Relaxed structures: Fm-3m SrS(100) on F-43m LiAlGe(100)

4 cells of SrS(100) on 4 of LiAlGe(100), with [01-1] along [011]; the film is strained by −1.2% and −1.2% in the plane and +0.6% along its normal. The learned potential PET-MAD placed the film on the substrate, for up to three pairs of terminations. DFT then relaxed up to 6 Å on each side of the interface, with the rest of the substrate held and the rest of the film rigid, and the same atoms of each slab alone.

The interface (32 Al, 32 Ge, 32 Li, 24 S and 24 Sr atoms), relaxed in r2SCAN+rVV10:
144
Lattice="8.4164 0 0 0 8.4164 0 0 0 56" pbc="T T F"
Li 8.411 0.02 7.425
Li 8.381 4.221 7.421
Ge 1.83 0.006 9.238
Ge 6.584 0.01 9.248
Ge 1.819 4.219 9.228
Ge 6.577 4.224 9.258
Al 8.41 2.119 9.358
Al 8.412 6.325 9.358
Al 4.207 0.006 10.675
Al 4.212 4.215 10.676
Li 2.172 2.12 10.891
Li 6.251 2.111 10.915
Li 2.174 6.316 10.895
Li 6.25 6.331 10.916
Al 0.008 0.006 11.085
Al 0.002 4.212 11.087
Ge 4.205 2.108 12.331
Ge 4.206 6.317 12.332
Ge 0.001 2.107 12.489
Ge 0.002 6.315 12.486
Li 0 0 13.892
Li 4.208 0 13.892
Al 2.104 2.104 13.892
Al 6.312 2.104 13.892
Li 0 4.208 13.892
Li 4.208 4.208 13.892
Al 2.104 6.312 13.892
Al 6.312 6.312 13.892
Ge 2.104 0 15.38
Ge 6.312 0 15.38
Ge 2.104 4.208 15.38
Ge 6.312 4.208 15.38
Al 0 0 16.867
Al 4.208 0 16.867
Li 2.104 2.104 16.867
Li 6.312 2.104 16.867
Al 0 4.208 16.867
Al 4.208 4.208 16.867
Li 2.104 6.312 16.867
Li 6.312 6.312 16.867
Ge 0 2.104 18.355
Ge 4.208 2.104 18.355
Ge 0 6.312 18.355
Ge 4.208 6.312 18.355
Li 0 0 19.843
Li 4.208 0 19.843
Al 2.104 2.104 19.843
Al 6.312 2.104 19.843
Li 0 4.208 19.843
Li 4.208 4.208 19.843
Al 2.104 6.312 19.843
Al 6.312 6.312 19.843
Ge 2.104 0 21.331
Ge 6.312 0 21.331
Ge 2.104 4.208 21.331
Ge 6.312 4.208 21.331
Al 0 0 22.819
Al 4.208 0 22.819
Li 2.104 2.104 22.819
Li 6.312 2.104 22.819
Al 0 4.208 22.819
Al 4.208 4.208 22.819
Li 2.104 6.312 22.819
Li 6.312 6.312 22.819
Ge 0 2.104 24.307
Ge 4.208 2.104 24.307
Ge 0 6.312 24.307
Ge 4.208 6.312 24.307
Li 0 0 25.794
Li 4.208 0 25.794
Al 2.104 2.104 25.794
Al 6.312 2.104 25.794
Li 0 4.208 25.794
Li 4.208 4.208 25.794
Al 2.104 6.312 25.794
Al 6.312 6.312 25.794
Ge 2.104 0.003 27.323
Ge 2.104 4.211 27.323
Ge 6.312 4.192 27.254
Ge 6.312 8.4 27.254
Li 6.313 2.045 28.668
Li 6.313 6.253 28.669
Li 2.105 2.097 28.79
Al 4.264 4.199 28.821
Al 8.361 4.2 28.821
Li 2.104 6.305 28.79
Al 4.264 8.407 28.82
Al 8.361 8.408 28.82
Ge 0.051 2.091 30.346
Ge 4.159 2.09 30.346
Ge 0.051 6.3 30.346
Ge 4.158 6.298 30.346
Al 6.313 2.835 31.183
Li 2.106 3.569 31.184
Al 6.313 7.044 31.183
Li 2.105 7.779 31.183
S 6.314 3.539 33.429
S 6.313 7.747 33.429
Sr 0.083 1.434 33.464
Sr 4.127 1.434 33.465
Sr 0.084 5.642 33.464
Sr 4.127 5.642 33.465
S 2.106 3.567 33.63
S 2.105 7.775 33.63
S 4.228 1.438 36.516
S 8.4 1.438 36.516
Sr 2.106 3.542 36.55
Sr 6.314 3.537 36.527
S 4.228 5.647 36.516
S 8.4 5.647 36.516
Sr 6.314 7.745 36.527
Sr 2.106 7.75 36.55
Sr 0.002 1.438 39.544
Sr 4.21 1.438 39.544
S 2.106 3.542 39.544
S 6.314 3.542 39.544
Sr 0.002 5.646 39.544
Sr 4.21 5.646 39.544
S 2.106 7.75 39.544
S 6.314 7.75 39.544
S 0.002 1.438 42.575
S 4.21 1.438 42.575
Sr 2.106 3.542 42.575
Sr 6.314 3.542 42.575
S 0.002 5.646 42.575
S 4.21 5.646 42.575
Sr 2.106 7.75 42.575
Sr 6.314 7.75 42.575
Sr 0.006 1.441 45.608
Sr 4.214 1.441 45.608
S 2.11 3.546 45.591
S 6.318 3.546 45.591
Sr 0.006 5.649 45.608
Sr 4.214 5.649 45.608
S 2.11 7.755 45.591
S 6.318 7.755 45.591
S 0.006 1.442 48.605
S 4.215 1.442 48.605
Sr 2.111 3.545 48.562
Sr 6.319 3.545 48.562
S 0.006 5.65 48.605
S 4.215 5.65 48.605
Sr 2.111 7.753 48.562
Sr 6.319 7.753 48.562

The strained slab of Fm-3m SrS(100) alone (24 S and 24 Sr atoms), relaxed in r2SCAN+rVV10:
48
Lattice="8.4164 0 0 0 8.4164 0 0 0 28.8" pbc="T T F"
Sr 0.013 1.409 6.897
Sr 4.22 1.409 6.897
S 2.116 3.514 6.852
S 6.324 3.514 6.852
Sr 0.013 5.617 6.897
Sr 4.22 5.617 6.897
S 2.116 7.722 6.852
S 6.324 7.722 6.852
S 0.009 1.41 9.871
S 4.217 1.41 9.871
Sr 2.114 3.513 9.852
Sr 6.322 3.513 9.852
S 0.008 5.618 9.871
S 4.217 5.618 9.871
Sr 2.113 7.721 9.852
Sr 6.321 7.721 9.852
Sr 0.008 1.407 12.886
Sr 4.216 1.407 12.886
S 2.112 3.511 12.886
S 6.321 3.511 12.886
Sr 0.008 5.615 12.886
Sr 4.216 5.615 12.886
S 2.112 7.72 12.886
S 6.321 7.72 12.886
S 0.008 1.407 15.918
S 4.216 1.407 15.918
Sr 2.112 3.511 15.918
Sr 6.321 3.511 15.918
S 0.008 5.615 15.918
S 4.216 5.615 15.918
Sr 2.112 7.72 15.918
Sr 6.321 7.72 15.918
S 2.116 3.516 18.934
S 6.324 3.516 18.934
S 2.116 7.724 18.934
S 6.324 7.724 18.934
Sr 0.012 1.411 18.951
Sr 4.22 1.411 18.951
Sr 0.012 5.619 18.951
Sr 4.22 5.619 18.951
S 0.013 1.411 21.948
S 4.221 1.411 21.948
Sr 2.117 3.514 21.905
Sr 6.325 3.514 21.905
S 0.013 5.62 21.948
S 4.221 5.62 21.948
Sr 2.117 7.723 21.905
Sr 6.325 7.723 21.905
